Relaxed structures from a DFT study of Sn on Zn's site next to interstitial H in ZnO (P63mc)

They can include metastable forms, forms that only their symmetry keeps from distorting, and reference structures, such as a clean host or a free molecule. Many lattices were held, and may come from another functional. Learned potentials proposed many of the starting structures, and made any amorphous part.

A supercell with the defect (1 H, 36 O, 1 Sn and 35 Zn atoms, charge +1), relaxed in r2SCAN:
73
Lattice="1.6177 -8.4059 -5.2115 -1.6177 8.4059 -5.2115 9.7063 0 -5.2115" pbc="T T T"
O 8.041 -1.062 -13.67
Zn 9.697 -1.938 -13.005
Zn 7.96 0.801 -12.995
O 6.474 -1.881 -11.052
O 4.873 0.942 -11.071
O 8.099 0.94 -11.057
O 6.484 3.753 -11.067
O 8.089 -4.674 -11.037
O 9.707 -1.868 -11.046
O 8.081 6.585 -11.022
Zn 6.464 -3.744 -10.427
Zn 9.688 -3.726 -10.44
Zn 1.676 -0.959 -10.443
Zn 4.884 -0.913 -10.424
Zn 8.084 -0.945 -10.431
Zn 3.241 1.842 -10.441
Zn 6.471 1.889 -10.438
Zn 4.847 4.651 -10.428
Zn 8.033 4.734 -10.374
H -0.008 0.043 -9.097
O 0 0.972 -8.802
O 8.111 -6.529 -8.459
O 6.474 -3.745 -8.456
O 1.655 -1.075 -8.453
O 4.857 -0.937 -8.455
O 8.073 -0.936 -8.465
O 3.217 1.843 -8.459
O 6.447 1.87 -8.474
O 4.828 4.621 -8.458
O 3.268 -3.776 -8.416
O 9.709 -3.651 -8.419
O 8.069 4.621 -8.419
O 1.611 4.731 -8.43
Zn 8.055 0.932 -7.874
Zn 6.48 -7.467 -7.83
Zn 1.626 -4.666 -7.835
Zn 4.885 -4.698 -7.801
Zn 8.071 -4.663 -7.824
Zn 3.29 -1.916 -7.799
Zn 6.467 -1.878 -7.837
Zn 9.695 -1.774 -7.779
Zn 1.74 0.787 -7.781
Zn 4.861 0.923 -7.828
Sn -0.01 3.545 -7.842
Zn 3.235 3.705 -7.823
Zn 6.444 3.712 -7.802
Zn 4.803 6.468 -7.81
Zn 1.633 6.614 -7.813
O 3.279 -7.508 -5.906
O 6.433 -1.902 -5.865
O 4.846 0.931 -5.857
O 8.04 0.902 -5.907
O 3.231 3.731 -5.856
O 1.665 6.539 -5.851
O 1.615 -4.679 -5.825
O 4.848 -4.692 -5.826
O 3.232 -1.869 -5.828
O 1.605 0.939 -5.843
O 0 3.834 -5.758
Zn 1.616 -6.577 -5.435
Zn 3.253 -3.73 -5.241
Zn 8.011 -0.954 -5.239
Zn 1.614 -0.942 -5.211
Zn 4.851 -0.929 -5.222
Zn -0.003 1.88 -5.195
Zn 3.243 1.869 -5.226
Zn 6.465 1.858 -5.232
Zn 1.684 4.711 -5.161
O 3.261 1.867 -3.261
O 1.618 -0.927 -3.245
O 4.871 -0.92 -3.249
O -0.003 1.865 -3.233
Zn 1.646 0.944 -2.66

A supercell with the defect (1 H, 36 O, 1 Sn and 35 Zn atoms, charge +1), relaxed in HSE06:
73
Lattice="1.6177 -8.4059 -5.2115 -1.6177 8.4059 -5.2115 9.7063 0 -5.2115" pbc="T T T"
O 8.047 -1.054 -13.67
Zn 9.699 -1.936 -13.006
Zn 7.963 0.809 -12.996
O 6.473 -1.88 -11.054
O 4.872 0.94 -11.07
O 8.098 0.939 -11.056
O 6.482 3.753 -11.065
O 8.089 -4.674 -11.038
O 9.706 -1.87 -11.045
O 8.081 6.582 -11.024
Zn 6.466 -3.743 -10.427
Zn 9.69 -3.729 -10.443
Zn 1.671 -0.957 -10.444
Zn 4.881 -0.916 -10.426
Zn 8.083 -0.945 -10.432
Zn 3.242 1.844 -10.441
Zn 6.47 1.889 -10.439
Zn 4.846 4.654 -10.429
Zn 8.036 4.732 -10.377
H -0.008 0.048 -9.075
O 0 0.977 -8.798
O 8.109 -6.53 -8.459
O 6.476 -3.746 -8.454
O 1.652 -1.065 -8.452
O 4.855 -0.94 -8.454
O 8.073 -0.937 -8.464
O 3.219 1.845 -8.458
O 6.448 1.87 -8.474
O 4.829 4.624 -8.456
O 3.265 -3.775 -8.418
O 9.716 -3.658 -8.417
O 8.071 4.623 -8.42
O 1.605 4.725 -8.426
Zn 8.055 0.931 -7.875
Zn 6.478 -7.469 -7.831
Zn 1.625 -4.669 -7.836
Zn 4.883 -4.696 -7.803
Zn 8.073 -4.665 -7.822
Zn 3.284 -1.916 -7.802
Zn 6.466 -1.879 -7.836
Zn 9.696 -1.778 -7.783
Zn 1.738 0.798 -7.78
Zn 4.862 0.922 -7.831
Sn -0.009 3.548 -7.843
Zn 3.238 3.706 -7.821
Zn 6.446 3.713 -7.805
Zn 4.809 6.473 -7.813
Zn 1.631 6.609 -7.812
O 3.279 -7.506 -5.905
O 6.436 -1.899 -5.863
O 4.846 0.93 -5.857
O 8.04 0.904 -5.907
O 3.231 3.731 -5.854
O 1.615 -4.683 -5.823
O 4.847 -4.69 -5.826
O 3.231 -1.872 -5.829
O 1.607 0.939 -5.841
O -0.001 3.829 -5.768
O 1.66 6.539 -5.849
Zn 1.616 -6.582 -5.433
Zn 3.251 -3.732 -5.24
Zn 8.016 -0.952 -5.241
Zn 1.614 -0.943 -5.212
Zn 4.849 -0.932 -5.223
Zn -0.002 1.878 -5.197
Zn 3.245 1.87 -5.225
Zn 6.464 1.858 -5.233
Zn 1.68 4.708 -5.164
O 3.261 1.867 -3.259
O 1.619 -0.928 -3.245
O 4.868 -0.923 -3.249
O -0.003 1.863 -3.233
Zn 1.646 0.942 -2.66

A supercell with the defect (1 H, 36 O, 1 Sn and 35 Zn atoms, charge +1), relaxed in PBEsol:
73
Lattice="1.6177 -8.4059 -5.2115 -1.6177 8.4059 -5.2115 9.7063 0 -5.2115" pbc="T T T"
O 8.051 -1.05 -13.672
Zn 9.7 -1.938 -13.006
Zn 7.951 0.809 -12.99
O 6.474 -1.879 -11.056
O 4.87 0.938 -11.069
O 8.095 0.939 -11.055
O 6.481 3.749 -11.066
O 8.087 -4.676 -11.041
O 9.707 -1.866 -11.047
O 8.082 6.577 -11.027
Zn 6.466 -3.742 -10.426
Zn 9.687 -3.727 -10.447
Zn 1.67 -0.958 -10.445
Zn 4.881 -0.918 -10.424
Zn 8.083 -0.945 -10.429
Zn 3.24 1.843 -10.441
Zn 6.467 1.887 -10.435
Zn 4.847 4.653 -10.428
Zn 8.034 4.728 -10.379
H -0.008 0.051 -9.066
O 0 1.002 -8.78
O 8.103 -6.53 -8.461
O 6.472 -3.744 -8.456
O 1.649 -1.061 -8.455
O 4.855 -0.94 -8.455
O 8.072 -0.937 -8.464
O 3.224 1.846 -8.46
O 6.449 1.869 -8.472
O 4.832 4.626 -8.458
O 3.266 -3.774 -8.421
O 9.695 -3.654 -8.43
O 8.069 4.623 -8.423
O 1.624 4.729 -8.438
Zn 8.057 0.931 -7.87
Sn -0.01 3.542 -7.853
Zn 6.475 -7.47 -7.828
Zn 1.625 -4.671 -7.842
Zn 4.882 -4.697 -7.803
Zn 8.067 -4.666 -7.821
Zn 3.284 -1.915 -7.803
Zn 6.466 -1.879 -7.835
Zn 9.695 -1.78 -7.783
Zn 1.749 0.796 -7.775
Zn 4.863 0.92 -7.827
Zn 3.242 3.706 -7.82
Zn 6.445 3.711 -7.804
Zn 4.81 6.474 -7.813
Zn 1.633 6.607 -7.812
O 3.275 -7.506 -5.901
O 6.438 -1.899 -5.864
O 4.847 0.929 -5.856
O 8.044 0.904 -5.903
O 3.234 3.73 -5.855
O 1.659 6.537 -5.85
O 1.615 -4.677 -5.832
O 4.85 -4.692 -5.829
O 3.232 -1.869 -5.833
O 1.61 0.938 -5.839
O 0 3.821 -5.759
Zn 1.616 -6.571 -5.425
Zn 3.254 -3.731 -5.245
Zn 8.019 -0.954 -5.241
Zn 1.616 -0.943 -5.21
Zn 4.851 -0.932 -5.221
Zn -0.002 1.874 -5.199
Zn 3.247 1.869 -5.221
Zn 6.465 1.857 -5.232
Zn 1.681 4.705 -5.166
O 3.258 1.865 -3.258
O 1.619 -0.931 -3.244
O 4.871 -0.923 -3.249
O -0.003 1.86 -3.237
Zn 1.643 0.94 -2.656

A supercell with the defect (1 H, 36 O, 1 Sn and 35 Zn atoms, charge +1), relaxed in RPBE:
73
Lattice="1.6177 -8.4059 -5.2115 -1.6177 8.4059 -5.2115 9.7063 0 -5.2115" pbc="T T T"
H 9.698 0.035 -14.316
O 8.036 -1.062 -13.666
Zn 9.696 -1.937 -13.01
Zn 7.958 0.805 -12.989
O 6.475 -1.877 -11.05
O 4.875 0.944 -11.072
O 8.102 0.947 -11.051
O 6.487 3.756 -11.071
O 8.089 -4.669 -11.034
O 9.706 -1.863 -11.048
O 8.082 6.592 -11.013
Zn 6.461 -3.741 -10.428
Zn 9.685 -3.718 -10.432
Zn 1.681 -0.954 -10.437
Zn 4.882 -0.91 -10.424
Zn 8.085 -0.939 -10.432
Zn 3.24 1.841 -10.444
Zn 6.471 1.896 -10.439
Zn 4.852 4.652 -10.428
Zn 8.038 4.738 -10.381
O 0 0.969 -8.803
O 8.113 -6.527 -8.464
O 6.476 -3.744 -8.456
O 4.857 -0.936 -8.454
O 8.079 -0.942 -8.464
O 3.213 1.843 -8.463
O 6.446 1.871 -8.474
O 4.824 4.617 -8.458
O 3.271 -3.783 -8.419
O 9.719 -3.66 -8.416
O 1.66 -1.077 -8.447
O 8.068 4.618 -8.423
O 1.597 4.715 -8.426
Zn 8.055 0.929 -7.879
Sn -0.015 3.491 -7.86
Zn 6.484 -7.471 -7.833
Zn 1.625 -4.663 -7.831
Zn 4.89 -4.7 -7.797
Zn 8.078 -4.661 -7.828
Zn 3.298 -1.924 -7.795
Zn 6.469 -1.877 -7.838
Zn 9.701 -1.781 -7.77
Zn 1.742 0.789 -7.772
Zn 4.858 0.926 -7.83
Zn 3.226 3.703 -7.825
Zn 6.442 3.713 -7.799
Zn 4.796 6.463 -7.807
Zn 1.624 6.6 -7.814
O 3.277 -7.505 -5.906
O 6.432 -1.902 -5.867
O 4.846 0.933 -5.858
O 8.042 0.906 -5.908
O 3.231 3.731 -5.859
O 1.665 6.538 -5.851
O 1.613 -4.666 -5.819
O 4.848 -4.69 -5.823
O 3.231 -1.867 -5.824
O 1.602 0.947 -5.836
O -0.001 3.832 -5.776
Zn 1.616 -6.563 -5.437
Zn 3.255 -3.728 -5.231
Zn 1.612 -0.937 -5.213
Zn 4.851 -0.927 -5.222
Zn 8.008 -0.949 -5.236
Zn -0.003 1.895 -5.194
Zn 3.245 1.872 -5.224
Zn 6.467 1.86 -5.235
Zn 1.679 4.706 -5.166
O 3.265 1.865 -3.26
O 1.616 -0.93 -3.247
O 4.865 -0.927 -3.249
O -0.003 1.867 -3.23
Zn 1.646 0.943 -2.663
